Relaxed crystal structures

SnSe (Cmcm), relaxed in r2SCAN:
{"group": "Cmcm", "cell": {"a": 4.271, "b": 12.032, "c": 4.261}, "sites": [["Sn", "4c", 0, 0.1286, 0.25], ["Se", "4c", 0, 0.3531, 0.25]]}

SnSe (Pnma), relaxed in r2SCAN:
{"group": "Pnma", "cell": {"a": 9.4, "b": 4.072, "c": 6.164}, "sites": [["Sn", "4c", 0.3629, 0.25, 0.9379], ["Se", "4c", 0.3284, 0.25, 0.3861]]}

SnSe (P63mc), relaxed in r2SCAN:
{"group": "P6_3mc", "cell": {"a": 4.008, "c": 8.848}, "sites": [["Sn", "2a", 0, 0, 0], ["Se", "2b", "1/3", "2/3", 0.1721]]}

SnSe (P63mc), relaxed in r2SCAN:
{"group": "P6_3mc", "cell": {"a": 3.953, "c": 9.451}, "sites": [["Se", "2a", 0, 0, 0], ["Sn", "2b", "1/3", "2/3", 0.1618]]}

SnSe (P4/nmm), relaxed in PBE:
{"group": "P4/nmm", "origin": 1, "cell": {"a": 5.166, "c": 4.434}, "sites": [["Se", "2a", 0, 0, 0], ["Sn", "2c", 0, 0.5, 0.2896]]}

SnSe (I41/amd), relaxed in r2SCAN:
{"group": "I4_1/amd", "origin": 2, "cell": {"a": 4.267, "c": 24.07}, "sites": [["Sn", "8e", 0, 0.25, 0.0644], ["Se", "8e", 0, 0.25, 0.1767]]}

SnSe (Immm), relaxed in r2SCAN:
{"group": "Immm", "cell": {"a": 4.187, "b": 4.198, "c": 18.795}, "sites": [["Sn", "2a", 0, 0, 0], ["Se", "2c", 0.5, 0.5, 0], ["Sn", "4j", 0.5, 0, 0.1704], ["Se", "4j", 0.5, 0, 0.3158]]}

SnSe (Pnma), relaxed in r2SCAN:
{"group": "Pnma", "cell": {"a": 8.687, "b": 4.076, "c": 6.405}, "sites": [["Sn", "4c", -0.0077, 0.25, 0.7324], ["Se", "4c", 0.1787, 0.25, 0.0914]]}

SnSe (P213), relaxed in PBE:
{"group": "P2_13", "cell": {"a": 6.473}, "sites": [["Sn", "4a", 0.0467, 0.0467, 0.0467], ["Se", "4a", 0.8038, 0.8038, 0.8038]]}

SnSe (P41212), relaxed in r2SCAN:
{"group": "P4_12_12", "cell": {"a": 4.309, "c": 23.877}, "sites": [["Sn", "8b", 0.3233, 0.797, 0.0621], ["Se", "8b", 0.7633, 0.2662, 0.0513]]}

SnSe (Pmmn), relaxed in r2SCAN:
{"group": "Pmmn", "origin": 1, "cell": {"a": 4.24, "b": 6.041, "c": 4.332}, "sites": [["Sn", "2a", 0, 0, 0.2237], ["Se", "2b", 0, 0.5, 0.225]]}
